Relaxed structures from a DFT study of an O vacancy near the interface of Al2O3 on Si(001)

They can include metastable forms and reference structures, such as a clean host or a free molecule. Learned potentials proposed many of the starting structures, and made any amorphous part.

A periodic cell (Al108H8O185Si208, charge +2), relaxed in HSE06:
509
Lattice="10.8885 10.8885 0 -10.8885 10.8885 0 0.0498 0.3116 31.9149" pbc="T T T"
O -1.424 1.705 0.14
O 1.403 4.218 0.051
O 4.016 7.045 0.116
O -6.931 7.169 0.1
O 1.435 15.112 0.06
Si 6.025 10.482 0.428
Si 0.187 5.263 0.487
Si -5.857 5.989 0.522
Si -4.904 10.422 0.51
Si -0.352 0.544 0.57
Si 5.101 5.894 0.55
Si 7.706 8.78 0.634
Si -2.511 13.442 0.553
Si 0.236 16.169 0.551
Si 2.51 3.154 0.663
Si 3.022 8.216 0.691
Si -3.174 8.774 0.668
Si -0.19 11.329 0.703
Si 2.551 14.076 0.735
Si -2.631 2.665 0.789
Si -7.927 8.301 0.77
Si 1.338 6.945 1.771
Si -4.135 6.995 1.848
Si 6.783 6.984 1.835
Si 9.477 9.726 1.845
Si -4.025 12.216 1.845
Si 1.346 17.848 1.841
Si 1.357 1.527 1.893
Si 4.079 4.296 1.949
Si -1.412 9.705 1.901
Si 4.296 9.692 1.921
Si 6.77 12.226 1.928
Si -1.343 15.051 1.881
Si -1.336 4.224 1.961
Si -6.6 9.688 2.023
Si 1.415 12.444 1.991
Si 4.071 15.274 1.99
Si -2.728 5.636 3.203
Si 0.018 8.307 3.173
Si 2.839 11.035 3.226
Si -8.101 11.058 3.213
Si -5.39 13.716 3.15
Si 5.444 13.753 3.196
Si -2.706 16.487 3.163
Si -0.011 19.222 3.172
Si 0.008 2.861 3.326
Si 2.68 5.639 3.273
Si 5.517 8.297 3.341
Si -0.018 13.748 3.341
Si 2.677 16.561 3.341
Si -5.374 8.28 3.397
Si -2.698 11.025 3.367
Si 8.182 11.018 3.351
Si -9.499 9.681 4.547
Si 1.409 9.668 4.541
Si -4.056 15.107 4.536
Si -4.061 4.227 4.561
Si 1.377 4.245 4.646
Si -1.357 6.982 4.584
Si 4.08 6.963 4.63
Si -6.77 12.427 4.588
Si 4.109 12.432 4.622
Si -1.359 17.856 4.564
Si -1.345 1.51 4.675
Si -6.808 6.97 4.696
Si -4.028 9.647 4.723
Si 6.86 9.64 4.705
Si -1.344 12.393 4.698
Si 1.356 15.14 4.661
Si 5.47 5.573 5.93
Si 0.049 0.134 5.962
Si -2.714 2.897 5.983
Si 2.761 2.882 5.976
Si -5.419 5.568 5.968
Si 0.002 5.614 5.969
Si -2.661 8.299 6.041
Si 2.734 8.331 5.97
Si 8.219 8.284 6.02
Si -8.168 8.352 5.992
Si 0.062 11.012 5.964
Si -5.431 11.054 5.989
Si 5.472 11.055 5.989
Si -2.72 13.788 5.984
Si 2.734 13.764 5.991
Si -0.004 16.514 5.981
Si 1.396 1.503 7.331
Si -1.345 4.249 7.342
Si 4.123 4.238 7.321
Si -4.058 6.924 7.35
Si 6.824 6.921 7.332
Si 1.382 6.967 7.334
Si 4.097 9.684 7.333
Si 9.589 9.673 7.338
Si 1.388 12.385 7.346
Si -1.349 15.139 7.343
Si 4.113 15.117 7.335
Si 1.378 17.861 7.347
Si -6.795 9.691 7.353
Si -1.29 9.679 7.352
Si -4.062 12.414 7.351
Si 6.834 12.413 7.354
Si 0.019 2.865 8.689
Si -2.692 5.59 8.725
Si 2.763 5.596 8.678
Si -5.422 8.309 8.697
Si 0.046 8.327 8.716
Si 5.468 8.31 8.682
Si -8.15 11.037 8.717
Si -2.667 11.045 8.693
Si 2.744 11.027 8.711
Si 8.222 11.039 8.691
Si -5.424 13.781 8.698
Si 0.013 13.754 8.694
Si 5.465 13.775 8.704
Si -2.698 16.482 8.715
Si 2.762 16.485 8.69
Si 0.038 19.222 8.716
Si 1.391 4.234 10.026
Si -4.027 9.667 10.038
Si 6.855 9.668 10.033
Si -6.779 12.407 10.036
Si 4.111 12.398 10.037
Si 1.392 15.118 10.034
Si -1.335 17.871 10.05
Si -1.327 1.505 10.091
Si -4.05 4.223 10.076
Si -6.766 6.938 10.079
Si 4.121 6.945 10.061
Si -1.331 6.985 10.056
Si -9.504 9.678 10.099
Si 1.387 9.677 10.096
Si -1.328 12.398 10.096
Si -4.048 15.116 10.066
Si 2.729 2.853 11.386
Si 0.035 5.614 11.371
Si -8.14 8.295 11.434
Si -2.679 8.327 11.448
Si 2.752 8.294 11.423
Si 8.201 8.324 11.435
Si -5.375 11.065 11.358
Si 5.516 11.067 11.366
Si 2.735 13.732 11.391
Si -2.718 13.753 11.446
Si -5.366 16.499 11.43
Si 0.038 16.509 11.37
Si 0.021 0.141 11.482
Si -2.719 2.851 11.453
Si -5.358 5.607 11.452
Si 0.025 11.028 11.484
Si -1.355 4.292 12.71
Si -6.709 9.689 12.672
Si 4.17 9.694 12.668
Si -6.739 15.073 12.683
Si 4.155 15.054 12.697
Si -1.341 15.18 12.707
Si 1.397 1.522 12.816
Si 1.367 6.94 12.784
Si -4.059 12.364 12.825
Si 1.403 12.402 12.824
Si -3.994 17.848 12.838
Si 1.366 17.821 12.799
Si -3.986 6.967 12.858
Si -1.365 9.685 12.866
Si 9.515 9.673 12.852
Si 6.825 12.357 12.851
Si 2.805 5.517 14.002
Si 2.824 16.405 14.008
Si -0.057 2.942 14.063
Si -5.36 8.43 14.104
Si 5.515 8.414 14.081
Si -8.037 10.99 14.062
Si 2.855 10.98 14.084
Si -5.457 13.737 14.137
Si -0.042 13.836 14.068
Si -2.607 5.577 14.236
Si -0.011 8.276 14.191
Si 5.441 13.739 14.179
Si -2.613 16.467 14.216
Si -0.032 19.167 14.193
Si -2.735 11.049 14.283
Si 8.155 11.011 14.292
Si 4.105 7.008 15.243
Si -6.737 6.972 15.252
Si 1.436 4.194 15.365
Si -9.455 9.675 15.373
Si 1.439 9.667 15.401
Si 1.459 15.073 15.37
Si -1.392 1.647 15.528
Si -1.387 12.561 15.532
Si -4.042 15.052 15.473
Si 6.82 15.094 15.518
Si 4.112 12.334 15.585
Si -6.785 12.362 15.552
Si -1.285 6.94 15.713
Si 6.755 9.63 15.718
Si -4.111 9.69 15.715
Si -1.303 17.805 15.721
Si 0.477 0.618 16.424
Si 0.463 11.502 16.427
Si 5.63 5.833 16.519
Si -5.195 5.918 16.64
Si -8.717 13.187 16.565
Si 2.175 13.165 16.58
Si 2.676 19.022 16.608
Si 2.673 8.147 16.684
Si 0.536 5.8 16.785
Si 0.537 16.682 16.771
Si -2.913 8.116 17.047
Si -2.936 13.643 17.047
Si 7.928 13.615 17.009
Si -5.272 11.332 17.081
Si 5.619 11.254 17.114
Si -2.946 18.954 17.078
O 1.59 7.008 17.228
O 1.57 17.91 17.167
O -4.045 6.926 17.297
O -4.091 17.66 17.444
O -3.901 12.286 17.506
O 6.961 12.252 17.494
H 4.86 5.296 17.67
O -7.286 8.724 17.778
H 4.908 16.261 17.764
H 0.181 0.34 17.861
O 3.629 8.696 17.855
H 0.155 11.221 17.858
O 2.227 2.383 18.232
O 0.487 5.021 18.231
O 2.231 13.236 18.246
O 0.461 15.926 18.224
O -2.385 8.768 18.43
O -2.672 3.332 18.451
O 8.366 8.73 18.492
O -2.684 14.298 18.476
O -5.665 11.291 18.717
O 5.348 11.111 18.797
Al -4.45 17.121 19.223
Al 1.191 3.65 19.278
O 1.506 10.041 19.303
O -9.32 10.06 19.305
Al 1.66 11.745 19.302
Al -9.215 11.772 19.291
Al 1.123 14.522 19.251
Al -7.137 8.311 19.438
Al -3.83 11.834 19.397
Al 7.063 11.8 19.378
Al 3.806 8.276 19.522
O 2.639 4.739 19.564
O -5.446 7.648 19.613
O 5.511 7.63 19.637
O -2.073 11.534 19.613
O 8.809 11.471 19.585
O 2.564 15.569 19.565
O 0.415 2.08 19.729
Al 1.237 6.091 19.7
O 0.397 12.958 19.707
O -5.258 15.677 19.745
Al 1.21 16.943 19.738
O -2.954 5.655 19.793
O 5.494 15.57 19.809
O -2.875 16.591 19.785
Al -2.222 9.688 19.95
Al -4.61 6.186 19.991
O -0.158 7.223 20.041
O 2.299 7.508 20.042
Al 8.686 9.637 20.008
O 2.29 18.374 19.994
Al -3.33 3.8 20.094
O -0.151 18.112 20.087
Al -3.346 14.771 20.162
O -3.973 10.242 20.346
O 6.552 13.15 20.312
O -4.295 13.208 20.339
Al 0.924 19.671 20.337
Al 0.892 8.792 20.377
Al -6.397 11.135 20.392
Al 4.082 4.566 20.528
Al 4.538 11.029 20.501
O 2.987 11.877 20.503
O -7.925 12.003 20.495
Al 3.961 15.291 20.546
Al -1.032 1.63 20.594
O 0.436 4.72 20.607
Al -1.769 6.708 20.594
Al -1.035 12.55 20.629
O 0.364 15.576 20.598
O -6.583 9.447 20.677
O 7.015 10.257 20.666
Al -1.722 17.547 20.7
O 4.393 9.336 20.827
O -0.699 9.612 20.846
O -0.641 20.534 20.805
Al -4.85 8.765 20.957
O -1.842 3.143 21.051
O -2.807 8.159 21.073
O -1.82 14.081 21.149
Al 6.112 8.496 21.173
O -2.72 19.034 21.157
O 4.167 13.896 21.6
O -6.634 14.045 21.564
O -4.739 6.591 21.759
O 6.185 6.799 21.95
O 3.519 5.58 22.003
O 5.258 11.608 22.041
O -5.729 11.696 21.962
O -0.247 11.836 22.024
Al 2.859 12.753 22.044
Al -7.866 12.852 22.045
O 6.945 14.947 21.989
O 3.456 16.342 21.984
O -0.292 0.961 22.085
Al -0.401 4.654 22.118
O -1.782 5.782 22.13
O 1.432 9.22 22.148
Al -4.996 13.432 22.072
Al 5.877 13.385 22.07
O -3.942 15.003 22.068
Al -0.437 15.341 22.129
O 1.44 20.069 22.098
O -1.767 16.624 22.229
O 1.702 3.193 22.319
O 1.585 13.956 22.386
Al -0.184 10.065 22.532
Al 6.954 10.908 22.472
Al -0.149 20.921 22.502
O -4.716 9.183 22.716
Al 4.706 17.302 22.727
Al -2.496 3.16 22.824
Al 4.728 6.53 22.832
O 7.469 12.552 22.831
Al 2.256 4.743 22.932
Al -2.604 8.459 22.867
O 6.346 9.25 22.929
Al -4.241 10.965 22.921
O -3.531 12.601 22.925
Al -2.525 19.306 22.947
Al -3.63 5.6 23.019
Al -2.542 14.046 22.961
Al 2.227 15.487 22.963
O 0.794 5.709 23.077
O 0.771 16.45 23.069
Al -3.636 16.533 23.105
Al 0.578 2.038 23.246
O -0.839 8.335 23.247
O -2.566 10.227 23.238
O 8.619 10.214 23.179
O -0.721 3.297 23.283
O -6.859 7.887 23.253
O 2.218 11.724 23.309
O -8.738 11.935 23.298
O -0.768 19.166 23.266
O 4.084 8.025 23.375
Al 2.553 8.883 23.436
O -0.793 14.069 23.417
Al 2.473 19.537 23.371
Al 0.454 12.703 23.491
O -3.217 7.172 23.898
O 5.357 13.636 23.918
Al 0.113 7.068 24.033
O -5.682 13.606 23.98
O 5.546 16.44 23.978
O -5.356 16.461 24.042
Al 0.105 17.811 23.989
O -3.103 18.082 24.065
O -2.852 4.391 24.159
Al -5.886 9.173 24.219
O -0.168 10.863 24.237
O -2.887 15.28 24.306
O 0.175 21.526 24.305
Al 5.146 9.256 24.372
O 3.055 15.017 24.43
O 2.97 4.196 24.455
O -7.658 9.779 24.526
O -5.177 10.842 24.505
O 1.566 7.952 24.624
O 1.565 18.643 24.606
O 3.405 9.901 24.712
Al -6.131 15.105 24.724
Al 4.8 15.09 24.7
Al -1.777 10.496 24.814
Al 9.382 10.451 24.769
Al -8.833 11.12 24.915
O 6.065 10.907 24.99
Al 2.238 11.401 25.083
Al -5.947 12.278 25.08
Al 5.107 12.377 25.053
O 1.112 12.956 25.228
O 0.777 2.262 25.341
O -0.564 6.117 25.413
O -0.571 17.025 25.402
Al -2.017 5.02 25.535
Al -3.493 7.68 25.578
O -5.174 8.298 25.627
O -7.642 12.401 25.578
Al -1.969 15.951 25.612
Al 7.467 7.716 25.726
O 5.794 8.294 25.734
O -2.353 9.048 25.671
O 8.906 11.917 25.733
O 3.526 12.521 25.703
Al 2.319 3.145 25.82
O 8.471 9.325 25.829
Al 2.339 14.071 25.873
O -2.388 11.485 26.167
Al 2.086 8.497 26.254
Al 7.201 11.606 26.264
Al 2.042 19.177 26.256
Al -0.734 2.25 26.352
O -3.159 6.093 26.364
O 1.528 10.266 26.411
O 6.151 12.986 26.445
O -9.325 10.077 26.453
O 4.586 15.134 26.512
O -6.375 15.237 26.495
O 1.95 15.855 26.517
O -3.094 17.007 26.484
O -1.325 3.827 26.573
O -5.123 12.851 26.562
O 1.862 4.928 26.675
O 3.527 7.47 26.809
O -0.973 15.083 26.829
O 3.524 18.263 26.801
Al 0.357 16.561 26.941
Al 0.287 5.913 26.997
Al 3.465 5.722 27.095
Al -3.594 12.252 27.15
Al 3.506 16.52 27.121
O 0.838 18.34 27.249
O 0.909 7.597 27.251
Al -2.675 9.776 27.322
Al -5.673 8.095 27.412
Al 5.216 8.103 27.469
Al 8.343 9.58 27.632
O -3.61 8.28 27.685
Al 0.453 10.862 27.724
O -8.094 13.73 27.658
O 2.418 13.716 27.664
Al -6.162 13.752 27.717
Al 5.164 13.786 27.661
O 7.322 8.211 27.808
Al -10.325 10.683 27.764
O -0.214 1.413 27.892
O -0.937 9.731 27.866
O 7.239 10.953 27.92
Al -1.206 13.816 27.996
O -0.843 20.508 28.033
Al -3.249 6.583 28.081
O -2.938 13.526 28.136
O -5.218 6.471 28.176
O -3.859 10.885 28.202
Al -3.23 17.393 28.226
O 5.641 6.514 28.28
O -1.313 6.779 28.258
O 4.843 9.527 28.329
O -6.184 9.404 28.372
O -0.266 12.363 28.35
Al -0.271 8.175 28.464
Al 1.875 4.179 28.632
O 0.37 5.027 28.58
O 4.508 12.36 28.625
O -1.41 17.725 28.599
Al -0.142 18.892 28.607
O 0.597 16.086 28.708
O 3.304 5.244 28.848
O -6.483 12.243 28.82
Al 2.731 12.437 28.844
O 3.48 15.926 28.847
O 1.846 10.918 28.916
O 6.036 14.631 28.944
Al 1.942 14.991 28.905
O -9.073 10.936 29.004
Al 5.579 10.886 29.026
Al -8.211 12.449 28.958
O -5.279 14.656 28.97
Al -5.447 10.736 29.14
O -2.888 16.043 29.311
O -2.923 5.428 29.388
Al 5.173 16.2 29.404
Al -1.105 5.331 29.519
Al 4.984 5.375 29.455
Al -3.599 14.475 29.538
O -1.514 3.322 29.58
Al -1.026 16.223 29.646
Al -0.243 2.087 29.671
O 1.444 2.719 29.654
O -0.932 14.358 29.67
Al -3.265 3.777 29.841
O 0.45 8.642 29.899
O 1.725 13.513 29.95
O 0.637 19.483 29.958
Al 0.022 12.929 30.193
Al 1.396 9.943 30.374
Al -9.605 10.045 30.484
O 5.878 11.049 30.728
O 0.111 0.568 30.839
O -5.202 10.892 30.852
O -5.342 16.434 31.046
O 5.475 16.517 31.03
O -0.589 5.896 31.063
O 0.425 11.309 31.059
O -3.331 13.99 31.144
H -2.702 8.701 31.202
H 8.177 8.711 31.162
O -0.57 16.881 31.171
O 2.651 9.528 31.416
H -7.6 13.734 31.422
O 7.387 14.361 31.483
H 3.436 13.756 31.594
O -8.463 9.764 31.694
O -1.081 12.867 31.889
